Relaxed structures: P-3m1 MgI2(0001) on P-31m PbSb2O6(11-20)

7 cells of MgI2(0001) on 2 of PbSb2O6(11-20), with [1-540] along [1-101]; the film is strained by −2.7% and −3.3% in the plane and +1.8% along its normal. The learned potential PET-MAD placed the film on the substrate, for up to three pairs of terminations. DFT then relaxed up to 6 Å on each side of the interface, with the rest of the substrate held and the rest of the film rigid, and the same atoms of each slab alone.

The interface (42 I, 21 Mg, 84 O, 14 Pb and 28 Sb atoms), relaxed in r2SCAN+rVV10:
189
Lattice="5.35 9.2028 0 -5.35 9.2028 0 0 0 51.2" pbc="T T F"
O -3.566 7.479 6.545
O 1.784 7.479 6.545
O -3.565 10.92 6.543
O 1.785 10.92 6.543
O 1.297 4.598 7.093
O 1.297 13.801 7.093
Pb -4.884 9.198 7.374
Pb 0.466 9.198 7.374
Sb -2.922 6.126 7.66
Sb 2.427 6.126 7.66
Sb -2.923 12.273 7.66
Sb 2.427 12.273 7.66
O -1.639 4.598 7.871
O -1.639 13.801 7.871
O -1.591 7.292 8.638
O 3.759 7.292 8.638
O -1.591 11.108 8.638
O 3.759 11.108 8.638
O 1.495 2.875 9.385
O 1.492 6.325 9.383
O 1.495 12.078 9.385
O 1.492 15.528 9.383
O -3.733 9.201 9.542
O 1.617 9.201 9.542
Pb -0.069 4.602 10.251
Sb -2.648 7.654 10.274
Sb 2.702 7.654 10.274
Sb -2.647 10.749 10.276
Sb 2.703 10.749 10.276
Pb -0.069 13.804 10.251
O -1.569 9.201 10.912
O 3.78 9.201 10.912
O -1.549 2.847 11.317
O -1.552 6.353 11.317
O -1.549 12.049 11.317
O -1.552 15.556 11.317
O -3.781 7.457 11.933
O 1.569 7.457 11.933
O -3.781 10.949 11.933
O 1.569 10.949 11.933
O 1.569 4.601 12.3
O 1.569 13.804 12.3
Pb 0 0 12.941
Sb -2.675 6.135 12.941
Sb 2.675 6.135 12.941
Pb 0 9.203 12.941
Sb -2.675 12.271 12.941
Sb 2.675 12.271 12.941
O -1.569 4.601 13.582
O -1.569 13.804 13.582
O -1.569 7.457 13.949
O 3.781 7.457 13.949
O -1.569 10.949 13.949
O 3.781 10.949 13.949
O 1.569 2.856 14.59
O 1.569 6.347 14.59
O 1.569 12.059 14.59
O 1.569 15.55 14.59
O -3.781 9.203 14.957
O 1.569 9.203 14.957
Pb 0 4.601 15.598
Sb -2.675 7.669 15.598
Sb 2.675 7.669 15.598
Sb -2.675 10.737 15.598
Sb 2.675 10.737 15.598
Pb 0 13.804 15.598
O -1.569 9.203 16.238
O 3.781 9.203 16.238
O -1.569 2.856 16.606
O -1.569 6.347 16.606
O -1.569 12.059 16.606
O -1.569 15.55 16.606
O -3.781 7.457 17.246
O 1.569 7.457 17.246
O -3.781 10.949 17.246
O 1.569 10.949 17.246
O 1.569 4.601 17.613
O 1.569 13.804 17.613
Pb 0 0 18.254
Sb -2.675 6.135 18.254
Sb 2.675 6.135 18.254
Pb 0 9.203 18.254
Sb -2.675 12.271 18.254
Sb 2.675 12.271 18.254
O -1.569 4.601 18.895
O -1.569 13.804 18.895
O 3.702 10.875 19.249
O -1.654 7.531 19.254
O 3.717 7.497 19.278
O -1.637 10.904 19.276
O 1.533 2.878 19.879
O 1.532 6.334 19.876
O 1.523 12.053 19.869
O 1.516 15.556 19.859
O -3.87 9.226 20.322
O 1.49 9.185 20.327
Sb 2.595 7.644 20.931
Sb -2.774 7.677 20.903
Sb 2.593 10.73 20.907
Sb -2.759 10.764 20.928
Pb 0.044 13.809 20.926
Pb 0.079 4.615 21.026
O -1.526 2.863 21.738
O -1.699 9.212 21.666
O 3.675 9.191 21.656
O -1.546 6.356 21.754
O -1.531 12.085 21.807
O -1.539 15.516 21.809
O -3.818 7.258 22.534
O 1.553 7.264 22.572
O -3.794 11.143 22.571
O 1.59 11.118 22.57
O 1.629 4.601 23.341
O 1.629 13.786 23.393
Sb -2.453 6.12 23.481
Sb 2.907 6.13 23.547
Sb -2.439 12.282 23.538
Sb 2.951 12.283 23.482
Pb 4.916 9.196 23.741
Pb -0.492 9.186 23.77
O -1.229 4.62 23.886
O -1.309 13.807 24.097
O -1.821 7.465 24.599
O 3.579 7.515 24.598
O -1.78 10.907 24.611
O 3.674 10.965 24.578
I -1.821 4.602 27.349
I 2 5.919 27.323
I -4.098 11.179 27.308
I -0.249 12.5 27.342
I 0.517 16.448 27.305
I -1.005 8.584 27.431
I 2.757 9.834 27.417
Mg 0.48 4.159 29.031
Mg 5.078 9.431 29.05
Mg -1.022 14.69 29.013
Mg -2.576 6.794 29.058
Mg 1.263 8.13 29.132
Mg -1.784 10.774 29.064
Mg 2.006 12.051 29.086
I -2.573 12.954 30.741
I -1.03 2.42 30.771
I -0.278 6.348 30.772
I 3.571 7.653 30.773
I -3.335 9.004 30.756
I 0.484 10.328 30.836
I 1.248 14.264 30.773
I -1.809 4.621 34.35
I 2.012 5.936 34.35
I -1.045 8.565 34.35
I 2.776 9.88 34.35
I -4.102 11.194 34.35
I -0.281 12.509 34.35
I 0.483 16.453 34.35
Mg 0.483 4.184 36.058
Mg -2.574 6.814 36.058
Mg 1.247 8.128 36.058
Mg 5.068 9.443 36.058
Mg -1.81 10.758 36.058
Mg 2.011 12.073 36.058
Mg -1.046 14.702 36.058
I -1.047 2.432 37.763
I -0.283 6.377 37.763
I 3.538 7.691 37.763
I -3.34 9.006 37.763
I 0.481 10.321 37.763
I -2.576 12.95 37.763
I 1.245 14.265 37.763
I -1.819 4.618 41.295
I 2.003 5.933 41.295
I -1.054 8.562 41.295
I 2.767 9.877 41.295
I -4.111 11.192 41.295
I -0.29 12.506 41.295
I 0.474 16.45 41.295
Mg 0.472 4.18 42.995
Mg -2.585 6.81 42.995
Mg 1.236 8.124 42.995
Mg 5.058 9.439 42.995
Mg -1.821 10.754 42.995
Mg 2.001 12.068 42.995
Mg -1.056 14.698 42.995
I -1.057 2.43 44.692
I -0.293 6.374 44.692
I 3.529 7.688 44.692
I -3.35 9.003 44.692
I 0.472 10.318 44.692
I -2.585 12.947 44.692
I 1.236 14.262 44.692

The strained slab of P-3m1 MgI2(0001) alone (42 I and 21 Mg atoms), relaxed in r2SCAN+rVV10:
63
Lattice="5.35 9.2028 0 -5.35 9.2028 0 0 0 30.72" pbc="T T F"
I -1.792 4.613 6.726
I 2.03 5.927 6.726
I -1.025 8.558 6.726
I 2.794 9.872 6.726
I -4.085 11.186 6.727
I -0.263 12.501 6.726
I 0.502 16.444 6.728
Mg 0.5 4.177 8.427
Mg -2.555 6.807 8.427
Mg 1.266 8.121 8.427
Mg 5.085 9.435 8.427
Mg -1.792 10.751 8.427
Mg 2.029 12.065 8.427
Mg -1.028 14.694 8.428
I -1.03 2.424 10.127
I -0.265 6.368 10.127
I 3.555 7.681 10.127
I -3.323 8.998 10.125
I 0.498 10.311 10.127
I -2.559 12.941 10.127
I 1.264 14.256 10.126
I -1.8 4.618 13.653
I 2.022 5.933 13.653
I -1.035 8.562 13.653
I 2.786 9.877 13.653
I -4.093 11.191 13.653
I -0.271 12.506 13.653
I 0.493 16.45 13.653
Mg 0.492 4.181 15.361
Mg -2.565 6.811 15.361
Mg 1.257 8.125 15.361
Mg 5.078 9.44 15.361
Mg -1.801 10.755 15.361
Mg 2.021 12.07 15.361
Mg -1.036 14.699 15.361
I -1.038 2.429 17.066
I -0.273 6.373 17.066
I 3.548 7.688 17.066
I -3.331 9.003 17.066
I 0.491 10.318 17.066
I -2.566 12.947 17.066
I 1.255 14.262 17.066
I -1.809 4.615 20.598
I 2.013 5.93 20.598
I -1.045 8.559 20.598
I 2.777 9.874 20.598
I -4.102 11.189 20.598
I -0.28 12.503 20.598
I 0.484 16.447 20.598
Mg 0.482 4.177 22.298
Mg -2.575 6.807 22.298
Mg 1.246 8.121 22.298
Mg 5.067 9.436 22.298
Mg -1.811 10.751 22.298
Mg 2.01 12.065 22.298
Mg -1.047 14.695 22.298
I -1.047 2.427 23.994
I -0.283 6.371 23.994
I 3.539 7.685 23.994
I -3.34 9 23.994
I 0.481 10.315 23.994
I -2.576 12.944 23.994
I 1.246 14.259 23.994
